Relaxed structures from a DFT study of an O vacancy near the interface of amorphous HfO2 on amorphous InGaZnO4

They can include metastable forms and reference structures, such as a clean host or a free molecule. Learned potentials proposed many of the starting structures, and made any amorphous part.

A reaction's end (Ga20H2Hf40In20O159Zn20), relaxed in r2SCAN:
261
Lattice="11 0 0 0 11 0 0 0 26.3517" pbc="T T T"
O 7.898 1.07 0.06
O 6.056 8.403 0.107
In 1.728 9.322 0.234
O 4.365 5.716 0.44
O 5.2 0.086 0.467
Ga 0.848 4.337 0.717
O 3.438 8.273 0.673
In 9.578 2.125 0.924
O 10.363 5.592 0.866
Zn 5.245 2.026 1.008
O 0.209 7.959 1.123
O 7.63 9.783 1.53
Zn 6.973 7.488 1.589
O 7.175 5.415 1.689
In 4.852 9.563 1.822
In 1.89 1.034 1.915
In 9.696 9.554 1.866
O 0.751 10.287 1.851
O 0.729 2.821 1.97
O 1.83 5.354 1.99
Zn 7.28 0.6 2.073
O 3.659 2.148 2.196
Ga 8.992 5.498 2.219
In 3.636 6.595 2.219
O 8.779 7.445 2.301
O 6.626 2.411 2.379
Ga 0.651 6.768 2.476
O 9.278 0.818 2.642
O 9.22 3.649 2.642
O 5.36 7.738 2.788
O 3.211 10.439 2.836
Zn 2.957 3.774 2.884
Zn 6.206 4.201 2.922
O 1.991 7.817 3.127
O 5.847 10.85 3.386
O 4.514 4.867 3.463
O 10.454 5.919 3.629
Ga 1.627 9.607 3.577
Zn 4.242 0.939 3.718
In 0.099 3.836 3.79
Zn 8.154 2.442 3.88
O 10.333 9.265 3.926
O 1.232 0.6 4.095
O 7.659 5.956 4.545
In 9.114 7.58 4.516
In 10.195 0.351 4.595
O 1.992 3.971 4.568
In 5.782 7.157 4.759
Ga 6.835 10.357 4.826
O 3.663 6.782 4.943
O 7.286 8.63 4.974
O 6.766 3.244 5.057
O 8.164 0.661 5.201
O 10.175 2.602 5.165
O 3.742 1.736 5.393
O 2.057 9.401 5.439
In 3.646 4.765 5.553
Ga 7.259 4.784 5.916
In 2.026 0.605 6.087
Zn 5.427 2.135 6.098
Ga 2.99 7.97 6.125
O 5.968 0.066 6.307
O 5.629 5.573 6.323
O 9.918 7.479 6.466
O 10.959 10.732 6.491
O 4.755 8.438 6.695
Zn 0.383 8.779 6.734
Ga 10.632 2.999 6.914
Ga 7.742 0.935 7.065
O 0.096 4.72 7.315
O 8.339 4.832 7.412
O 1.815 7.378 7.39
Ga 9.774 6.028 7.543
Ga 4.889 10.109 7.458
O 1.008 1.898 7.586
O 3.277 4.432 7.573
O 6.476 2.188 7.733
Zn 5.562 6.946 7.721
O 3.161 10.713 7.684
O 9.195 2.124 7.75
O 8.466 10.527 7.993
Zn 1.733 5.552 8.077
In 10.381 0.34 8.458
O 7.21 7.234 8.661
O 0.626 9.491 8.773
In 7.823 3.374 8.959
O 5.762 10.364 9.028
Zn 2.058 2.256 9.117
Ga 4.215 4.482 9.248
O 4.519 6.387 9.239
In 7.581 9.162 9.243
Ga 2.384 9.973 9.218
O 10.35 6.509 9.28
Zn 5.553 1.345 9.465
O 3.957 2.63 9.54
Ga 10.98 8.195 9.938
O 3.642 8.85 9.93
O 6.108 4.428 10.001
O 2.407 5.343 10.091
O 2.139 0.437 10.247
O 10.023 0.926 10.395
O 7.208 1.897 10.377
O 9.354 8.841 10.435
In 6.352 6.541 10.523
Ga 3.173 7.086 10.507
O 8.978 3.96 10.636
Ga 9.636 5.678 10.786
O 1.366 2.726 10.918
O 1.427 7.847 11.025
Ga 4.892 9.766 11.045
O 6.457 8.698 11.055
O 4.995 0.596 11.261
In 8.28 0.408 11.483
Zn 0.602 0.638 11.471
In 3.358 1.802 11.544
Ga 1.711 4.378 11.624
O 8.195 6.437 11.624
Zn 6.764 3.295 11.705
O 0.008 5.178 11.903
O 4.561 6.703 11.861
O 3.508 3.881 12.132
In 9.802 3.194 12.443
In 8.622 8.535 12.425
O 0.363 9.974 12.525
O 4.168 9.354 12.74
Ga 4.487 5.183 12.866
Ga 1.071 8.32 12.896
H 5.809 0.455 13.049
O 7.899 2.041 12.982
O 6.221 4.505 13.15
O 10.82 1.587 13.161
O 10.403 7.486 13.287
O 2.698 1.056 13.371
O 2.021 6.719 13.433
Zn 5.5 8.209 13.431
O 1.226 3.945 13.603
H 5.779 0.032 13.684
Zn 7.788 5.877 13.674
O 7.269 7.75 13.783
Zn 10.369 10.745 13.914
O 9.389 4.603 13.976
Hf 0.236 5.742 14.092
Zn 3.237 10.306 14.12
Hf 1.434 2.152 14.458
O 4.266 5.57 14.686
O 1.825 8.877 14.733
Hf 7.274 1.221 14.774
O 8.89 0.033 15.135
O 5.542 2.372 15.175
Hf 2.979 7.186 15.251
O 4.727 8.25 15.304
Hf 5.669 4.356 15.443
O 0.622 0.332 15.48
O 7.357 5.309 15.636
O 8.328 2.484 15.843
O 1.661 5.702 15.826
O 2.822 2.627 15.898
O 0.036 2.808 15.915
O 10.219 6.086 15.875
O 6.059 10.922 15.851
O 3.307 10.749 16.044
Hf 9.192 4.37 16.194
Hf 9.941 1.187 16.512
Hf 4.442 1.29 16.598
Hf 1.303 9.782 16.707
Hf 5.82 9.081 16.785
O 7.495 8.081 16.943
O 2.395 7.907 17.135
O 10.793 8.306 17.138
O 5.401 4.404 17.375
Hf 0.606 6.469 17.435
Hf 1.738 3.397 17.504
O 10.873 4.396 17.634
O 10.447 10.66 17.75
O 5.071 7.472 17.935
O 8.3 4.701 17.952
O 5.835 1.55 18.065
Hf 9.028 8.791 18.147
Hf 6.73 6.177 18.186
O 9.335 2.012 18.272
O 3.456 2.336 18.298
O 2.224 10.339 18.353
O 5.065 9.996 18.521
O 7.94 10.449 18.528
O 2.102 5.191 18.559
O 1.007 2.057 18.711
Hf 3.522 8.557 19.025
Hf 5.217 3.28 19.175
O 8.115 7.247 19.233
Hf 9.818 3.8 19.288
O 10.575 6.19 19.308
Hf 9.672 0.449 19.625
Hf 6.3 0.304 19.75
Hf 2.541 0.891 19.719
O 5.824 5.365 19.735
O 1.647 7.825 19.692
O 9.985 9.076 19.945
O 6.832 2.559 20.188
O 4.549 1.31 20.396
Hf 1.367 5.815 20.374
O 8.61 4.796 20.51
O 0.516 0.226 20.618
O 2.978 9.973 20.625
O 9.683 2.234 20.741
O 0.389 4.091 20.729
O 4.245 7.647 20.666
O 4.154 3.868 20.802
O 8.105 0.198 20.906
Hf 9.249 6.678 20.924
Hf 0.778 9.177 21.055
O 2.258 2.05 21.413
O 5.983 9.951 21.443
Hf 4.662 5.761 21.602
Hf 7.548 3.58 21.766
O 0.14 7.062 21.75
Hf 0.358 2.279 21.879
O 7.928 7.843 21.875
O 2.536 5.965 21.984
Hf 4.125 2.367 22.334
O 6.5 5.231 22.294
Hf 4.175 9.253 22.262
Hf 7.896 9.8 22.382
O 2.075 8.716 22.607
O 10.084 9.578 22.558
O 4.026 0.252 22.848
O 8.933 5.61 22.846
O 6.168 2.457 22.894
O 5.081 7.407 23.092
O 8.751 2.877 23.245
O 4.14 4.316 23.22
O 0.594 0.838 23.446
O 0.417 3.424 23.53
Hf 1.521 6.988 23.455
Hf 7.238 6.742 23.572
O 8.515 0.13 24.004
O 7.24 8.79 24.107
O 3.262 2.143 24.31
Hf 9.685 4.429 24.351
Hf 10.395 10.428 24.373
O 3.963 9.285 24.512
O 6.123 0.329 24.57
Hf 7.335 1.997 24.571
O 0.081 6.036 24.588
O 2.936 6.359 24.705
Hf 4.127 0.26 24.877
O 5.881 5.859 24.892
O 0.608 8.638 24.884
Hf 1.198 2.068 25.001
Hf 3.981 4.355 25.186
O 8.482 6.385 25.244
Hf 4.569 7.429 25.322
O 8.197 3.646 25.562
O 5.546 3.083 25.754
Hf 7.262 10.033 25.791
O 10.809 0.791 25.923
O 10.715 3.326 25.922
Hf 10.148 7.285 25.865
O 9.296 9.262 25.899
O 2.234 3.702 26.009
O 2.387 0.392 26.117
Zn 6.798 4.81 26.254

A reaction's end (Ga20H2Hf40In20O159Zn20), relaxed in r2SCAN:
261
Lattice="11 0 0 0 11 0 0 0 26.3517" pbc="T T T"
O 7.92 1.031 0.044
O 6.087 8.387 0.08
In 1.748 9.315 0.228
O 4.392 5.71 0.442
O 5.21 0.08 0.467
Ga 0.88 4.339 0.72
O 3.46 8.266 0.676
In 9.566 2.144 0.907
O 10.383 5.589 0.862
Zn 5.255 2.02 1.008
O 0.231 7.959 1.114
O 7.643 9.766 1.52
Zn 7.002 7.496 1.583
O 7.198 5.419 1.692
In 4.861 9.563 1.821
O 0.768 10.289 1.839
In 1.902 1.036 1.915
In 9.714 9.568 1.851
Zn 7.292 0.59 2.048
O 0.77 2.838 1.984
O 1.855 5.367 1.982
O 3.679 2.143 2.195
Ga 9.014 5.503 2.22
In 3.659 6.593 2.226
O 6.665 2.416 2.346
O 8.811 7.451 2.287
Ga 0.671 6.772 2.471
O 9.291 0.82 2.624
O 9.243 3.651 2.641
O 5.388 7.744 2.775
O 3.221 10.437 2.836
Zn 2.96 3.766 2.88
Zn 6.221 4.197 2.917
O 2.003 7.824 3.13
O 4.524 4.859 3.448
O 5.862 10.86 3.369
O 10.474 5.925 3.627
Ga 1.627 9.611 3.572
Zn 4.247 0.928 3.719
In 0.116 3.843 3.795
Zn 8.162 2.445 3.862
O 10.362 9.282 3.913
O 1.243 0.614 4.086
O 7.689 5.987 4.535
In 9.145 7.599 4.504
In 10.207 0.369 4.581
O 2.009 3.995 4.568
In 5.816 7.194 4.751
Ga 6.86 10.387 4.809
O 3.698 6.803 4.912
O 6.769 3.279 5.017
O 7.322 8.662 4.96
O 8.18 0.694 5.195
O 10.194 2.614 5.174
O 3.742 1.74 5.381
O 2.075 9.419 5.432
In 3.675 4.787 5.53
Ga 7.276 4.807 5.892
In 2.033 0.62 6.085
Zn 5.427 2.169 6.071
Ga 3.016 7.986 6.096
O 5.971 0.108 6.266
O 5.653 5.605 6.303
O 9.94 7.502 6.458
O 10.977 10.736 6.469
O 4.776 8.473 6.659
Zn 0.419 8.785 6.732
Ga 10.629 3.015 6.926
Ga 7.728 0.965 7.066
O 0.099 4.736 7.326
O 8.342 4.872 7.399
O 1.842 7.379 7.358
Ga 4.894 10.147 7.423
O 3.303 4.415 7.54
Ga 9.789 6.054 7.534
O 1.002 1.906 7.599
O 6.467 2.237 7.702
Zn 5.577 6.976 7.699
O 3.163 10.727 7.691
O 9.185 2.153 7.76
Zn 1.762 5.551 8.034
O 8.473 10.55 7.974
In 10.396 0.345 8.415
O 7.181 7.286 8.693
O 0.645 9.503 8.771
In 7.783 3.43 8.935
O 5.789 10.438 8.96
Zn 2.045 2.268 9.144
Ga 4.216 4.518 9.225
O 4.483 6.425 9.166
In 7.548 9.22 9.236
O 10.303 6.553 9.281
Ga 2.41 10.005 9.25
Zn 5.456 1.332 9.476
O 3.942 2.674 9.587
Ga 10.951 8.236 9.941
O 6.101 4.488 9.99
O 2.391 5.349 10.038
O 3.663 8.902 10.008
O 2.122 0.476 10.255
O 7.113 1.949 10.329
O 10.027 0.878 10.356
In 6.295 6.627 10.544
Ga 3.15 7.105 10.457
O 9.329 8.901 10.463
O 8.976 3.918 10.644
Ga 9.618 5.643 10.754
O 1.344 2.756 10.932
O 1.409 7.854 10.997
O 6.506 8.833 11.089
O 4.937 0.595 11.303
Ga 4.853 9.756 11.256
In 8.277 0.671 11.412
Zn 0.598 0.648 11.491
In 3.338 1.862 11.607
Ga 1.688 4.425 11.585
O 8.164 6.396 11.586
Zn 6.734 3.397 11.702
O 4.508 6.704 11.752
O 0.002 5.221 11.897
O 3.424 3.957 12.223
In 8.671 8.353 12.397
In 9.819 3.281 12.541
O 0.382 9.976 12.539
H 8.651 10.332 12.543
O 7.815 2.094 12.945
Ga 4.42 5.307 12.896
Ga 1.116 8.332 12.885
O 4.128 9.317 12.906
O 10.723 1.55 13.107
O 6.153 4.564 13.166
O 10.443 7.508 13.313
O 2.573 1.117 13.392
O 2.064 6.747 13.421
H 6.511 10.567 13.45
O 1.062 3.92 13.659
Zn 7.672 5.919 13.768
O 7.312 7.803 13.798
Zn 5.829 9.01 13.871
Zn 10.294 10.716 13.896
O 9.307 4.702 13.978
Hf 0.27 5.784 14.135
Zn 3.156 10.4 14.144
Hf 1.284 2.136 14.536
Hf 7.058 1.107 14.684
O 4.285 5.639 14.733
O 1.815 8.912 14.754
O 5.353 2.322 15.111
O 8.73 10.983 15.06
Hf 3.079 7.322 15.251
Hf 5.616 4.309 15.428
O 0.457 0.329 15.507
O 4.819 8.393 15.49
O 10.67 2.761 15.75
O 7.295 5.274 15.701
O 8.09 2.431 15.821
O 1.696 5.839 15.783
O 10.226 6.01 15.917
O 5.919 10.941 15.939
O 2.637 2.654 15.988
Hf 9.16 4.284 16.142
O 3.117 10.854 16.074
Hf 9.693 1.143 16.455
Hf 4.399 1.261 16.641
Hf 1.258 9.796 16.713
O 7.552 7.858 16.931
Hf 5.986 9.127 17.047
O 10.806 8.265 17.132
O 2.441 7.941 17.156
O 5.345 4.346 17.363
Hf 0.64 6.439 17.417
O 10.958 4.296 17.606
Hf 1.815 3.368 17.696
O 10.242 10.606 17.721
O 8.35 4.633 17.953
O 5.85 1.557 18.084
Hf 6.802 6.121 18.118
O 5.166 7.526 18.067
Hf 9.018 8.705 18.133
O 9.285 1.957 18.284
O 7.54 10.119 18.31
O 3.468 2.275 18.377
O 2.076 10.31 18.419
O 2.168 5.209 18.587
O 4.868 10.097 18.555
O 0.972 1.989 18.81
Hf 3.507 8.541 19.034
Hf 5.266 3.276 19.2
Hf 9.851 3.739 19.256
O 10.597 6.136 19.296
O 8.151 7.173 19.256
Hf 9.85 0.43 19.631
Hf 6.299 0.3 19.723
O 5.868 5.314 19.709
O 1.648 7.797 19.71
Hf 2.582 0.821 19.78
O 10.014 9.128 19.901
O 6.859 2.526 20.225
O 4.584 1.285 20.447
Hf 1.384 5.807 20.39
O 8.657 4.725 20.505
O 8.171 0.079 20.706
O 0.583 0.205 20.703
O 0.43 4.067 20.717
O 4.249 7.626 20.69
O 2.988 9.933 20.654
O 9.734 2.194 20.755
O 4.167 3.856 20.804
Hf 9.266 6.599 20.927
Hf 0.795 9.137 21.075
O 2.298 2.038 21.431
O 6.021 9.95 21.456
Hf 4.686 5.744 21.581
Hf 7.572 3.577 21.784
O 0.148 7.042 21.752
Hf 0.401 2.285 21.893
O 7.977 7.817 21.865
O 2.551 5.938 21.999
Hf 4.156 2.353 22.345
O 6.522 5.234 22.279
Hf 4.207 9.227 22.278
Hf 7.938 9.778 22.328
O 10.123 9.567 22.542
O 2.1 8.684 22.622
O 8.941 5.568 22.846
O 4.04 0.228 22.858
O 6.193 2.447 22.909
O 5.116 7.397 23.105
O 4.173 4.306 23.221
O 8.766 2.874 23.269
O 0.624 0.836 23.46
O 0.439 3.427 23.542
Hf 1.545 6.962 23.466
Hf 7.256 6.737 23.57
O 8.536 0.13 23.947
O 7.291 8.787 24.072
O 3.295 2.135 24.32
Hf 9.705 4.417 24.373
Hf 10.409 10.431 24.363
O 3.981 9.265 24.523
O 6.141 0.312 24.571
Hf 7.351 1.98 24.579
O 0.094 6.028 24.592
O 2.957 6.338 24.713
Hf 4.144 0.244 24.881
O 5.909 5.836 24.892
O 0.622 8.632 24.882
Hf 1.223 2.058 25.015
Hf 4.011 4.339 25.185
O 8.504 6.364 25.239
Hf 4.59 7.407 25.331
O 8.241 3.608 25.613
O 5.581 3.071 25.753
Hf 7.28 10.011 25.771
O 10.814 0.79 25.92
O 10.752 3.322 25.932
Hf 10.165 7.284 25.864
O 9.311 9.26 25.886
O 2.265 3.693 26.016
O 2.399 0.388 26.115
Zn 6.83 4.797 26.259

A reaction's end (Ga20H2Hf40In20O159Zn20), relaxed in r2SCAN:
261
Lattice="11 0 0 0 11 0 0 0 26.3517" pbc="T T T"
O 7.909 1.05 0.041
O 6.072 8.401 0.079
In 1.73 9.333 0.224
O 4.371 5.724 0.441
O 5.199 0.091 0.468
Ga 0.862 4.345 0.72
O 3.442 8.283 0.676
In 9.564 2.142 0.915
O 10.376 5.604 0.871
Zn 5.246 2.03 1.008
O 0.214 7.976 1.114
O 7.634 9.778 1.52
Zn 6.99 7.504 1.577
O 7.187 5.426 1.685
In 4.85 9.574 1.822
O 0.758 10.3 1.846
In 1.895 1.044 1.927
In 9.704 9.576 1.858
O 0.751 2.839 1.982
O 1.843 5.372 1.983
Zn 7.282 0.599 2.056
O 3.671 2.152 2.205
Ga 9 5.508 2.224
In 3.642 6.608 2.222
O 8.795 7.457 2.294
O 6.652 2.422 2.353
Ga 0.653 6.777 2.465
O 9.282 0.823 2.633
O 9.231 3.656 2.644
O 5.375 7.75 2.772
O 3.213 10.444 2.844
Zn 2.956 3.783 2.873
Zn 6.212 4.205 2.906
O 1.988 7.827 3.13
O 5.853 10.865 3.378
O 4.522 4.873 3.451
O 10.464 5.928 3.629
Ga 1.621 9.615 3.581
Zn 4.238 0.937 3.73
In 0.106 3.845 3.801
Zn 8.156 2.444 3.87
O 10.352 9.283 3.921
O 1.237 0.611 4.103
O 7.681 5.97 4.53
In 9.134 7.596 4.506
In 10.202 0.363 4.602
O 2.004 3.991 4.562
In 5.805 7.176 4.742
Ga 6.848 10.375 4.815
O 3.686 6.806 4.925
O 6.763 3.258 5.04
O 7.305 8.648 4.961
O 8.172 0.68 5.199
O 10.174 2.609 5.172
O 3.738 1.734 5.403
O 2.071 9.417 5.444
In 3.666 4.787 5.531
Ga 7.273 4.795 5.895
In 2.029 0.606 6.107
Zn 5.429 2.151 6.091
Ga 3.012 7.987 6.118
O 5.975 0.087 6.288
O 5.653 5.6 6.306
O 9.934 7.494 6.455
O 10.971 10.741 6.501
O 4.774 8.46 6.684
Zn 0.403 8.793 6.738
Ga 10.617 2.996 6.925
Ga 7.734 0.933 7.07
O 0.108 4.72 7.286
O 8.35 4.843 7.394
O 1.832 7.387 7.377
O 3.301 4.437 7.542
Ga 9.794 6.029 7.511
Ga 4.914 10.126 7.459
O 0.986 1.898 7.611
O 6.474 2.201 7.729
Zn 5.599 6.969 7.701
O 3.186 10.726 7.71
O 9.191 2.118 7.78
O 8.492 10.506 7.943
Zn 1.747 5.554 8.038
In 10.371 0.336 8.483
O 7.206 7.268 8.698
O 0.653 9.508 8.787
In 7.799 3.397 8.956
O 5.824 10.402 8.995
Zn 2.033 2.307 9.13
Ga 4.214 4.522 9.229
O 4.513 6.434 9.187
O 10.366 6.517 9.245
In 7.614 9.196 9.245
Ga 2.416 10.019 9.262
Zn 5.474 1.349 9.456
O 3.927 2.678 9.565
Ga 10.998 8.193 9.92
O 6.111 4.484 9.98
O 2.419 5.348 10.034
O 3.67 8.918 10.029
O 2.051 0.499 10.228
O 7.101 1.956 10.39
O 9.851 0.75 10.463
In 6.337 6.6 10.542
Ga 3.185 7.107 10.456
O 9.371 8.807 10.455
O 9.079 3.908 10.558
Ga 9.664 5.636 10.723
O 1.298 2.773 10.92
O 1.443 7.808 10.994
O 6.574 8.831 11.112
O 4.893 0.603 11.23
Ga 4.925 9.777 11.196
Zn 0.521 0.592 11.463
In 8.085 0.585 11.608
In 3.298 1.843 11.572
Ga 1.704 4.428 11.583
O 8.206 6.353 11.592
Zn 6.714 3.389 11.708
O 4.551 6.73 11.784
O 0.027 5.231 11.897
O 3.454 3.945 12.162
In 8.725 8.327 12.428
In 9.869 3.239 12.459
O 0.637 9.998 12.593
H 9.046 10.167 12.669
Ga 4.419 5.285 12.881
Ga 1.174 8.291 12.884
O 4.289 9.378 12.902
H 6.86 10.976 12.948
O 7.94 2.247 12.973
O 10.793 1.542 13.135
O 6.154 4.563 13.144
O 10.499 7.499 13.331
O 2.706 1.111 13.416
O 2.103 6.705 13.436
O 1.141 3.905 13.628
Zn 7.757 5.804 13.703
O 7.349 7.694 13.802
Zn 5.673 8.441 13.753
Zn 10.358 10.671 13.86
O 9.407 4.639 13.979
Hf 0.285 5.742 14.132
Zn 3.215 10.357 14.148
Hf 1.361 2.114 14.489
Hf 7.165 1.171 14.67
O 4.29 5.614 14.714
O 1.875 8.854 14.782
O 8.785 0.013 15.067
O 5.454 2.35 15.118
Hf 3.052 7.233 15.31
Hf 5.644 4.325 15.432
O 0.514 0.291 15.488
O 4.794 8.29 15.5
O 7.351 5.232 15.64
O 8.228 2.44 15.807
O 1.686 5.741 15.822
O 5.954 10.914 15.79
O 2.743 2.623 15.934
O 10.905 2.768 15.898
O 10.231 6.027 15.905
O 3.164 10.805 16.079
Hf 9.192 4.301 16.175
Hf 9.796 1.143 16.458
Hf 4.409 1.263 16.591
Hf 1.281 9.763 16.697
O 7.536 7.861 16.92
Hf 5.985 9.15 16.998
O 10.799 8.266 17.127
O 2.421 7.888 17.19
O 5.375 4.407 17.368
Hf 0.615 6.435 17.439
Hf 1.721 3.336 17.568
O 10.883 4.346 17.657
O 10.243 10.601 17.717
O 5.836 1.571 18.039
O 8.313 4.647 17.954
O 5.167 7.556 18.074
Hf 9.005 8.709 18.122
Hf 6.77 6.147 18.159
O 9.281 1.953 18.274
O 3.434 2.302 18.328
O 7.525 10.125 18.278
O 2.076 10.294 18.409
O 4.87 10.117 18.51
O 2.112 5.148 18.574
O 0.953 1.969 18.745
Hf 3.51 8.553 19.037
Hf 5.217 3.286 19.175
Hf 9.795 3.734 19.277
O 10.585 6.186 19.316
O 8.136 7.197 19.265
Hf 9.839 0.425 19.622
Hf 6.281 0.309 19.693
Hf 2.564 0.843 19.738
O 5.835 5.336 19.734
O 1.659 7.788 19.721
O 10.005 9.139 19.892
O 6.831 2.545 20.193
O 4.563 1.304 20.408
Hf 1.37 5.786 20.377
O 8.626 4.748 20.522
O 2.988 9.952 20.64
O 8.147 0.083 20.681
O 0.578 0.212 20.685
O 0.379 4.071 20.725
O 4.248 7.645 20.696
O 9.717 2.179 20.752
O 4.153 3.865 20.804
Hf 9.257 6.624 20.941
Hf 0.795 9.141 21.058
O 2.276 2.051 21.402
O 6 9.973 21.438
Hf 4.666 5.758 21.59
Hf 7.516 3.587 21.771
O 0.14 7.058 21.757
Hf 0.383 2.282 21.889
O 7.95 7.839 21.861
O 2.534 5.946 21.989
Hf 4.128 2.363 22.335
O 6.502 5.249 22.296
Hf 4.193 9.245 22.272
Hf 7.917 9.8 22.318
O 10.1 9.585 22.531
O 2.091 8.7 22.614
O 4.028 0.247 22.851
O 6.164 2.448 22.899
O 8.933 5.614 22.858
O 5.099 7.417 23.11
O 8.736 2.9 23.241
O 4.152 4.313 23.22
O 0.614 0.841 23.456
O 0.417 3.428 23.539
Hf 1.527 6.976 23.457
Hf 7.241 6.761 23.576
O 8.521 0.156 23.937
O 7.275 8.813 24.068
O 3.268 2.144 24.31
Hf 9.691 4.426 24.357
Hf 10.391 10.438 24.353
O 3.962 9.286 24.523
O 6.126 0.327 24.572
Hf 7.34 1.992 24.569
O 0.081 6.037 24.593
O 2.941 6.351 24.706
Hf 4.13 0.262 24.878
O 5.889 5.855 24.893
O 0.607 8.644 24.876
Hf 1.205 2.066 25.015
Hf 3.993 4.354 25.185
O 8.481 6.391 25.253
Hf 4.569 7.424 25.329
O 8.221 3.627 25.587
O 5.56 3.083 25.753
Hf 7.266 10.027 25.773
O 10.8 0.795 25.916
O 10.729 3.333 25.931
Hf 10.151 7.295 25.862
O 9.297 9.274 25.88
O 2.248 3.702 26.015
O 2.388 0.404 26.12
Zn 6.819 4.813 26.249
